Relaxed surfaces of Tm3Cu4Ge4 (Immm)

Miller indices refer to the conventional cell with roughly a = 4.1 Å, b = 6.6 Å, c = 13.7 Å. A slab's termination, or an adsorbate's site, needn't be the most stable one. Unless it was free, the lattice is the bulk crystal's, which may come from another functional.

A (121) slab (12 Cu, 12 Ge and 9 Tm atoms), relaxed in RPBE:
33
Lattice="8.0141 0 0 -3.0075 9.5095 0 0 0 21.9351" pbc="T T F"
Ge 5.393 1.46 7.77
Cu 1.881 8.639 7.913
Ge 1.526 2.69 8.016
Tm 0.82 5.515 8.282
Cu -0.843 3.006 8.411
Ge 3.502 6.889 8.411
Tm 7.985 0.09 8.468
Cu 5.906 6.405 8.488
Tm 4.073 3.918 8.66
Cu 3.169 1.067 8.931
Ge -0.409 8.091 8.901
Ge 6.557 4.589 10.207
Cu 5.765 2.033 10.322
Ge 2.622 5.714 10.61
Tm 2.003 8.684 10.7
Tm 1.1 3.128 10.968
Cu 0.192 6.353 10.982
Cu -1 9.412 10.953
Tm 5.203 7.081 11.235
Ge 7.592 0.542 11.325
Cu 4.448 4.223 11.613
Ge 3.656 1.667 11.728
Cu -0.97 5.188 13.004
Ge -0.399 7.674 13.035
Tm 6.14 2.338 13.275
Cu 1.299 9.361 13.447
Cu 3.042 3.25 13.524
Tm 2.229 6.166 13.467
Ge 3.704 8.876 13.524
Tm 1.379 0.74 13.653
Ge 0.673 3.566 13.919
Cu 5.325 7.126 14.022
Ge 4.821 4.795 14.165

A (121) slab with CO added as an adsorbate (1 C, 12 Cu, 12 Ge, 1 O and 9 Tm atoms), relaxed in RPBE with the first 17 atoms held:
35
Lattice="8.0141 0 0 -3.0075 9.5095 0 0 0 21.9351" pbc="T T F"
Ge 5.393 1.46 6.52
Cu 1.881 8.639 6.663
Ge 1.526 2.69 6.766
Tm 0.82 5.515 7.032
Tm 7.985 0.09 7.218
Cu -0.843 3.006 7.161
Cu 5.906 6.405 7.238
Ge 3.502 6.889 7.161
Tm 4.073 3.918 7.41
Cu 3.169 1.067 7.681
Ge -0.409 8.091 7.651
Ge 6.557 4.589 8.957
Cu 5.765 2.033 9.072
Ge 2.622 5.714 9.36
Tm 2.003 8.684 9.45
Tm 1.1 3.128 9.718
Cu 0.192 6.353 9.732
Cu -0.995 9.391 9.735
Ge 7.618 0.546 10.073
Tm 5.191 7.057 10.105
Cu 4.422 4.197 10.318
Ge 3.64 1.689 10.453
Cu -0.911 5.208 11.774
Ge -0.38 7.698 11.751
Tm 6.145 2.371 12.001
Tm 2.212 6.175 12.213
Ge 3.657 8.875 12.184
Cu 1.271 9.433 12.179
Cu 3.066 3.25 12.3
Tm 1.36 0.736 12.518
Ge 0.692 3.569 12.673
Ge 4.836 4.877 12.781
Cu 5.366 7.247 13.064
C -2.098 8.309 14.496
O -1.705 9.34 14.932

A (121) slab with CO added as an adsorbate (1 C, 12 Cu, 12 Ge, 1 O and 9 Tm atoms), relaxed in RPBE with the first 17 atoms held:
35
Lattice="8.0141 0 0 -3.0075 9.5095 0 0 0 21.9351" pbc="T T F"
Ge 5.393 1.46 6.52
Cu 1.881 8.639 6.663
Ge 1.526 2.69 6.766
Tm 0.82 5.515 7.032
Tm 7.985 0.09 7.218
Cu -0.843 3.006 7.161
Cu 5.906 6.405 7.238
Ge 3.502 6.889 7.161
Tm 4.073 3.918 7.41
Cu 3.169 1.067 7.681
Ge -0.409 8.091 7.651
Ge 6.557 4.589 8.957
Cu 5.765 2.033 9.072
Ge 2.622 5.714 9.36
Tm 2.003 8.684 9.45
Tm 1.1 3.128 9.718
Cu 0.192 6.353 9.732
Cu -1.029 9.434 9.679
Tm 5.205 7.095 9.968
Ge 7.578 0.566 10.055
Cu 4.474 4.236 10.363
Ge 3.675 1.638 10.477
Cu -0.992 5.177 11.715
Ge -0.377 7.703 11.696
Tm 6.142 2.334 12.031
Cu 3.018 3.285 12.208
Tm 2.236 6.167 12.206
Ge 3.738 8.852 12.23
Tm 1.381 0.736 12.394
Cu 1.315 9.392 12.465
Ge 0.665 3.563 12.662
Cu 5.367 7.105 12.747
Ge 4.826 4.782 12.934
C 4.023 0.389 14.226
O 3.869 0.605 15.357

A (121) slab with CO added as an adsorbate (1 C, 12 Cu, 12 Ge, 1 O and 9 Tm atoms), relaxed in RPBE with the first 17 atoms held:
35
Lattice="8.0141 0 0 -3.0075 9.5095 0 0 0 21.9351" pbc="T T F"
Ge 5.393 1.46 6.52
Cu 1.881 8.639 6.663
Ge 1.526 2.69 6.766
Tm 0.82 5.515 7.032
Tm 7.985 0.09 7.218
Cu -0.843 3.006 7.161
Cu 5.906 6.405 7.238
Ge 3.502 6.889 7.161
Tm 4.073 3.918 7.41
Cu 3.169 1.067 7.681
Ge -0.409 8.091 7.651
Ge 6.557 4.589 8.957
Cu 5.765 2.033 9.072
Ge 2.622 5.714 9.36
Tm 2.003 8.684 9.45
Tm 1.1 3.128 9.718
Cu 0.192 6.353 9.732
Cu -1.005 9.406 9.72
Tm 5.184 7.098 9.958
Ge 7.594 0.575 10.085
Ge 3.661 1.721 10.325
Cu 4.438 4.206 10.388
Cu -1.05 5.122 11.669
Ge -0.44 7.614 11.753
Tm 6.015 2.253 12.228
Tm 2.218 6.167 12.204
Ge 3.696 8.845 12.191
Cu 1.247 9.256 12.21
Cu 2.958 3.23 12.301
Tm 1.454 0.727 12.47
Ge 0.602 3.548 12.636
Cu 5.33 7.161 12.747
Ge 4.776 4.866 12.854
C 3.606 1.405 13.343
O 4.597 1.661 14.053
